Relaxed structures: Fm-3m NaI(100) on Fm-3m CaTe(100)

5 cells of NaI(100) on 5 of CaTe(100), with [03-1] along [01-3]; the film is strained by −0.3% and −0.3% in the plane and +0.4% along its normal. The learned potential PET-MAD placed the film on the substrate, for up to three pairs of terminations. DFT then relaxed up to 6 Å on each side of the interface, with the rest of the substrate held and the rest of the film rigid, and the same atoms of each slab alone.

The interface (30 Ca, 30 I, 30 Na and 30 Te atoms), relaxed in r2SCAN+rVV10:
120
Lattice="4.497 8.994 0 -8.994 4.497 0 0 0 50.4" pbc="T T F"
Te -8.991 4.496 7.366
Te -4.494 4.496 7.366
Te 0.003 4.496 7.366
Te -4.494 8.993 7.366
Te 0.003 8.993 7.366
Ca -2.244 2.248 7.531
Ca -6.741 6.745 7.531
Ca -2.244 6.745 7.531
Ca 2.253 6.745 7.531
Ca -2.244 11.242 7.531
Te -2.246 2.25 10.623
Ca -8.987 4.5 10.571
Ca -4.49 4.5 10.571
Ca 0.007 4.5 10.571
Te -6.743 6.747 10.623
Te -2.246 6.747 10.623
Te 2.251 6.747 10.623
Ca -4.49 8.997 10.571
Ca 0.007 8.997 10.571
Te -2.246 11.244 10.623
Te 0 0 13.777
Ca -2.248 2.248 13.777
Te -4.497 4.497 13.777
Te 0 4.497 13.777
Ca -6.745 6.745 13.777
Ca -2.248 6.745 13.777
Ca 2.248 6.745 13.777
Te -4.497 8.994 13.777
Te 0 8.994 13.777
Ca -2.248 11.242 13.777
Ca 0 0 16.957
Te -2.248 2.248 16.957
Ca -4.497 4.497 16.957
Ca 0 4.497 16.957
Te -6.745 6.745 16.957
Te -2.248 6.745 16.957
Te 2.248 6.745 16.957
Ca -4.497 8.994 16.957
Ca 0 8.994 16.957
Te -2.248 11.242 16.957
Ca -2.25 2.246 20.143
Te -8.98 4.496 20.097
Te -4.512 4.501 20.095
Te 0.001 4.485 20.126
Ca -2.227 6.745 20.148
Ca 2.228 6.748 20.146
Te -4.499 8.992 20.104
Te -0.003 9.005 20.125
Ca -6.749 6.764 20.162
Ca -2.248 11.223 20.161
Ca -4.501 4.508 23.152
Ca -4.5 8.994 23.195
Ca -4.49 13.48 23.163
Te -2.254 2.246 23.31
Ca -0.021 4.474 23.289
Te -2.227 6.734 23.31
Te 2.229 6.759 23.301
Ca 0.014 9.015 23.3
Te -6.725 6.763 23.419
Te -2.274 11.226 23.402
I -0.515 3.63 26.82
I 0.334 9.76 26.775
Na -6.404 7.541 26.891
Na -2.778 10.34 26.94
I -6.858 4.446 27.036
Na -0.109 6.696 27.081
I -3.308 7.164 27.136
Na -3.656 3.991 27.18
Na 3.457 9.378 27.17
I -5.889 10.703 27.152
Na -0.523 3.568 30.202
I -3.678 3.958 30.245
Na -6.854 4.445 30.228
I -0.108 6.694 30.236
I -6.43 7.571 30.231
I 3.464 9.42 30.244
Na 0.32 9.813 30.212
I -2.768 10.305 30.23
Na 3.068 6.209 30.264
Na -3.283 7.167 30.258
I -0.556 3.541 33.442
Na -3.704 3.99 33.442
I -6.852 4.44 33.442
I 3.041 6.239 33.442
Na -0.107 6.689 33.442
I -3.254 7.138 33.442
Na -6.402 7.588 33.442
Na 3.491 9.387 33.442
I 0.343 9.836 33.442
Na -2.805 10.286 33.442
Na -0.556 3.541 36.645
I -3.704 3.99 36.645
Na -6.852 4.44 36.645
Na 3.041 6.239 36.645
I -0.107 6.689 36.645
Na -3.254 7.138 36.645
I -6.402 7.588 36.645
I 3.491 9.387 36.645
Na 0.343 9.836 36.645
I -2.805 10.286 36.645
I -0.55 3.542 39.807
I -6.846 4.441 39.807
I 3.047 6.24 39.807
I -3.248 7.139 39.807
I 0.349 9.837 39.807
Na -3.69 3.996 39.873
Na -0.092 6.694 39.873
Na -6.388 7.594 39.873
Na 3.506 9.393 39.873
Na -2.79 10.292 39.873
Na -0.545 3.545 42.911
Na -6.841 4.444 42.911
Na 3.052 6.243 42.911
Na -3.243 7.142 42.911
Na 0.354 9.84 42.911
I -3.693 3.992 43.09
I -0.096 6.69 43.09
I -6.391 7.589 43.09
I 3.502 9.388 43.09
I -2.794 10.288 43.09

The strained slab of Fm-3m NaI(100) alone (30 I and 30 Na atoms), relaxed in r2SCAN+rVV10:
60
Lattice="4.497 8.994 0 -8.994 4.497 0 0 0 30.24" pbc="T T F"
I -0.56 3.538 7.074
I -6.856 4.437 7.074
I 3.038 6.236 7.074
I -3.258 7.136 7.074
I 0.34 9.834 7.074
Na -3.708 3.988 7.253
Na -0.111 6.687 7.253
Na -6.406 7.586 7.253
Na 3.487 9.385 7.253
Na -2.809 10.284 7.253
Na -0.564 3.538 10.292
Na -6.859 4.437 10.292
Na 3.034 6.236 10.292
Na -3.262 7.136 10.292
Na 0.336 9.834 10.292
I -3.712 3.988 10.357
I -0.114 6.686 10.357
I -6.41 7.585 10.357
I 3.483 9.384 10.357
I -2.812 10.284 10.357
I -0.569 3.538 13.518
Na -3.717 3.987 13.518
I -6.865 4.437 13.518
I 3.029 6.236 13.518
Na -0.119 6.686 13.518
I -3.267 7.135 13.518
Na -6.415 7.585 13.518
Na 3.478 9.384 13.518
I 0.33 9.834 13.518
Na -2.817 10.283 13.518
Na -0.569 3.538 16.721
I -3.717 3.987 16.721
Na -6.865 4.437 16.721
Na 3.029 6.236 16.721
I -0.119 6.686 16.721
Na -3.267 7.135 16.721
I -6.415 7.585 16.721
I 3.478 9.384 16.721
Na 0.33 9.834 16.721
I -2.817 10.283 16.721
I -0.563 3.539 19.883
Na -3.702 3.993 19.949
I -6.859 4.438 19.883
I 3.035 6.237 19.883
Na -0.105 6.692 19.949
I -3.261 7.136 19.883
Na -6.401 7.591 19.949
Na 3.493 9.39 19.949
I 0.337 9.835 19.883
Na -2.803 10.289 19.949
Na -0.558 3.542 22.987
Na -6.854 4.441 22.987
Na 3.04 6.24 22.987
Na -3.256 7.139 22.987
Na 0.341 9.837 22.987
I -3.706 3.989 23.166
I -0.108 6.687 23.166
I -6.404 7.587 23.166
I 3.489 9.385 23.166
I -2.807 10.285 23.166
